Relaxed structures: I41/amd ScVO4(110) on I41/amd LuVO4(110)

1 cell of ScVO4(110) on 1 of LuVO4(110), with [1-1-1] along [1-1-1]; the film is strained by +2.5% and +1.3% in the plane and −2.2% along its normal. The learned potential PET-MAD placed the film on the substrate, for up to three pairs of terminations. DFT then relaxed up to 6 Å on each side of the interface, with the rest of the substrate held and the rest of the film rigid, and the same atoms of each slab alone.

The interface (8 Lu, 64 O, 8 Sc and 16 V atoms), relaxed in r2SCAN+rVV10:
96
Lattice="5.8062 0 0 -2.5015 5.2397 0 0 0 51.2" pbc="T T F"
O 4.494 1.158 6.563
O -1.18 4.079 6.559
V -1.25 2.621 7.416
Lu 2.902 0.001 7.673
O 3.132 2.278 8.38
O 0.166 2.966 8.39
O 1.381 0.42 9.134
O 1.921 4.825 9.14
V 0.002 0 10.045
Lu 1.653 2.621 9.988
O -0.198 1.403 10.968
O 3.509 3.83 10.96
O 2.701 1.407 11.581
O 0.605 3.83 11.586
V 2.903 0 12.515
Lu -1.251 2.62 12.515
O 4.271 0.432 13.441
O -0.966 4.808 13.441
O 0.285 2.188 14.045
O 3.02 3.052 14.045
Lu 0 0 14.971
V 1.652 2.62 14.971
O 1.852 1.2 15.897
O 1.453 4.04 15.897
O 4.755 1.2 16.5
O -1.45 4.04 16.5
Lu 2.903 0 17.426
V -1.251 2.62 17.426
O 3.188 2.188 18.352
O 0.117 3.052 18.352
O 1.368 0.432 18.956
O 1.937 4.808 18.956
V 0 0 19.882
Lu 1.652 2.62 19.882
O -0.195 1.418 20.806
O 3.498 3.821 20.806
O 2.706 1.42 21.415
O 0.597 3.819 21.415
Lu 4.554 2.619 22.34
V 0.4 5.239 22.334
O 4.267 0.438 23.255
O -0.965 4.799 23.254
O 0.295 2.18 23.877
O 3.007 3.058 23.877
V 1.651 2.618 24.809
Lu 3.304 5.238 24.782
O 1.867 1.19 25.721
O 1.433 4.045 25.722
O 4.722 1.2 26.275
O -1.421 4.035 26.276
V 4.553 2.617 27.203
Sc 0.398 5.238 27.168
O 3.165 2.202 28.104
O 0.133 3.029 28.107
O 1.373 0.417 28.594
O 1.926 4.816 28.594
Sc 1.65 2.616 29.52
V 3.301 5.235 29.511
O -0.212 1.418 30.433
O 3.51 3.811 30.43
O 2.685 1.42 30.935
O 0.615 3.81 30.936
Sc 4.55 2.614 31.849
V 0.398 5.235 31.846
O 4.257 0.451 32.779
O -0.963 4.781 32.775
O 0.287 2.161 33.261
O 3.003 3.072 33.257
V 1.647 2.615 34.192
Sc 3.3 5.236 34.189
O 1.827 1.194 35.122
O 1.469 4.037 35.122
O 4.73 1.193 35.602
O -1.432 4.036 35.6
V 4.552 2.615 36.532
Sc 0.396 5.234 36.535
O 3.191 2.161 37.461
O 0.103 3.071 37.465
O 1.35 0.453 37.942
O 1.94 4.781 37.947
Sc 1.648 2.616 38.875
V 3.299 5.235 38.877
O -0.186 1.44 39.783
O 3.509 3.813 39.801
O 2.691 1.339 40.21
O 0.601 3.819 40.345
V 2.915 0.024 41.231
Sc -1.187 2.632 41.235
O 4.368 0.44 42.045
O -0.992 4.857 42.171
O 3.003 2.676 42.531
O 0.196 2.402 42.81
Sc 0.095 0.339 43.44
V 1.753 2.753 43.65
O 2.132 4.242 44.428
O 1.623 1.326 44.553

The strained slab of I41/amd ScVO4(110) alone (32 O, 8 Sc and 8 V atoms), relaxed in r2SCAN+rVV10:
48
Lattice="5.8062 0 0 -2.5015 5.2397 0 0 0 32" pbc="T T F"
O 4.521 1.31 6.819
O -0.787 4.23 6.954
V -1.153 2.737 7.729
Sc 3.001 0.328 7.915
O 3.104 2.387 8.574
O 0.098 2.655 8.846
O 1.913 4.84 9.199
O 1.475 0.434 9.336
V 0.015 0.023 10.136
Sc 1.716 2.636 10.14
O 3.51 3.818 11.025
O -0.219 1.336 11.16
O 2.715 1.439 11.58
O 0.606 3.809 11.562
Sc 4.546 2.611 12.486
V 0.395 5.233 12.483
O 4.253 0.449 13.416
O -0.967 4.779 13.412
O 0.284 2.159 13.898
O 3 3.07 13.894
V 1.643 2.613 14.829
Sc 3.297 5.234 14.826
O 1.824 1.191 15.759
O 1.466 4.035 15.759
O 4.727 1.19 16.239
O -1.435 4.034 16.237
V 4.548 2.613 17.169
Sc 0.392 5.231 17.172
O 3.187 2.159 18.098
O 0.1 3.069 18.102
O 1.347 0.45 18.58
O 1.936 4.778 18.584
Sc 1.645 2.614 19.512
V 3.296 5.233 19.515
O -0.189 1.438 20.421
O 3.506 3.81 20.438
O 2.688 1.336 20.848
O 0.598 3.817 20.982
V 2.912 0.021 21.868
Sc -1.19 2.63 21.872
O 4.365 0.438 22.682
O -0.995 4.855 22.809
O 3 2.674 23.168
O 0.193 2.399 23.447
Sc 0.092 0.337 24.077
V 1.75 2.75 24.287
O 2.129 4.24 25.065
O 1.62 1.324 25.191
